Relaxed structures: I41/amd ZrSiO4(100) on P-3m1 La2O3(0001)

2 cells of ZrSiO4(100) on 6 of La2O3(0001), with [010] along [1-100]; the film is strained by +2.9% and −1.7% in the plane and +0.3% along its normal. The learned potential PET-MAD placed the film on the substrate, for up to three pairs of terminations. DFT then relaxed up to 6 Å on each side of the interface, with the rest of the substrate held and the rest of the film rigid, and the same atoms of each slab alone.

The strained slab of I41/amd ZrSiO4(100) alone (96 O, 24 Si and 24 Zr atoms), relaxed in r2SCAN+rVV10:
144
Lattice="0 6.7967 0 -11.7723 0 0 0 0 32" pbc="T T F"
O -7.366 0.801 6.551
O -1.48 0.8 6.551
O -6.36 4.199 6.551
O -0.474 4.199 6.551
Si -6.152 0.801 7.613
Si -0.266 0.801 7.613
O -10.922 2.009 7.599
O -5.036 2.009 7.599
O -8.691 2.991 7.599
O -2.805 2.991 7.599
Si -7.575 4.199 7.613
Si -1.689 4.199 7.613
O -8.691 5.407 7.598
O -2.804 5.407 7.598
O -10.922 6.389 7.599
O -5.036 6.389 7.598
Zr -9.018 0.801 7.767
Zr -3.132 0.801 7.768
Zr -10.595 4.199 7.767
Zr -4.709 4.199 7.767
O -7.127 0.8 8.955
O -1.241 0.8 8.955
O -6.6 4.2 8.955
O -0.714 4.2 8.955
O -9.462 0.801 9.818
O -3.576 0.801 9.818
O -10.151 4.2 9.818
O -4.265 4.2 9.818
Si -10.553 0.802 11.032
Zr -7.586 0.802 11.03
Si -4.667 0.802 11.032
Zr -1.7 0.802 11.03
O -11.595 2.045 11.032
O -5.709 2.045 11.032
O -8.018 2.957 11.032
O -2.132 2.957 11.032
Si -9.06 4.2 11.032
Zr -6.14 4.2 11.03
Si -3.174 4.2 11.032
Zr -0.254 4.2 11.03
O -8.019 5.443 11.033
O -2.133 5.443 11.033
O -11.594 6.355 11.033
O -5.708 6.355 11.033
O -9.488 0.805 12.251
O -3.602 0.805 12.251
O -10.125 4.198 12.251
O -4.239 4.198 12.251
O -7.184 0.802 13.123
O -1.298 0.802 13.123
O -6.543 4.201 13.121
O -0.657 4.201 13.121
Zr -9.067 0.803 14.343
Si -6.112 0.802 14.343
Zr -3.181 0.803 14.343
Si -0.226 0.802 14.343
O -10.958 2.048 14.344
O -5.072 2.048 14.344
O -8.657 2.957 14.345
O -2.77 2.957 14.345
Zr -10.545 4.2 14.343
Si -7.614 4.201 14.343
Zr -4.659 4.2 14.343
Si -1.728 4.201 14.343
O -8.657 5.443 14.342
O -2.771 5.443 14.342
O -10.955 6.356 14.341
O -5.069 6.356 14.341
O -7.182 0.799 15.564
O -1.296 0.799 15.564
O -6.545 4.203 15.565
O -0.658 4.203 15.565
O -9.486 0.803 16.435
O -3.6 0.803 16.435
O -10.127 4.201 16.436
O -4.241 4.201 16.436
Si -10.557 0.802 17.656
Zr -7.602 0.802 17.656
Si -4.671 0.802 17.656
Zr -1.716 0.802 17.656
O -11.6 2.044 17.655
O -5.714 2.044 17.655
O -8.012 2.958 17.654
O -2.126 2.958 17.654
Si -9.056 4.201 17.656
Zr -6.124 4.201 17.656
Si -3.169 4.201 17.656
Zr -0.238 4.201 17.656
O -8.015 5.446 17.657
O -2.129 5.446 17.657
O -11.6 6.355 17.658
O -5.713 6.355 17.658
O -9.488 0.805 18.878
O -3.602 0.805 18.878
O -10.125 4.198 18.878
O -4.239 4.198 18.878
O -7.184 0.802 19.749
O -1.298 0.802 19.749
O -6.543 4.201 19.748
O -0.657 4.201 19.748
Zr -9.085 0.802 20.97
Si -6.118 0.801 20.968
Zr -3.199 0.802 20.97
Si -0.232 0.801 20.968
O -10.963 2.045 20.965
O -5.077 2.045 20.965
O -8.651 2.957 20.964
O -2.765 2.957 20.964
Zr -10.527 4.201 20.97
Si -7.609 4.199 20.967
Zr -4.641 4.201 20.97
Si -1.723 4.199 20.967
O -8.651 5.442 20.963
O -2.764 5.442 20.963
O -10.962 6.355 20.963
O -5.076 6.355 20.963
O -7.206 0.8 22.184
O -1.32 0.8 22.184
O -6.522 4.201 22.183
O -0.636 4.201 22.183
O -9.541 0.799 23.044
O -3.655 0.799 23.044
O -10.07 4.199 23.043
O -4.184 4.199 23.043
Zr -7.658 0.799 24.23
Zr -1.772 0.799 24.23
Zr -6.071 4.198 24.229
Zr -0.184 4.198 24.229
Si -10.518 0.799 24.39
Si -4.632 0.799 24.39
O -11.63 2.01 24.404
O -5.744 2.01 24.404
O -7.981 2.987 24.406
O -2.095 2.987 24.406
Si -9.095 4.198 24.391
Si -3.209 4.198 24.391
O -7.982 5.409 24.407
O -2.096 5.409 24.407
O -11.632 6.385 24.407
O -5.746 6.385 24.407
O -9.307 0.8 25.454
O -3.421 0.8 25.454
O -10.307 4.198 25.453
O -4.421 4.198 25.453
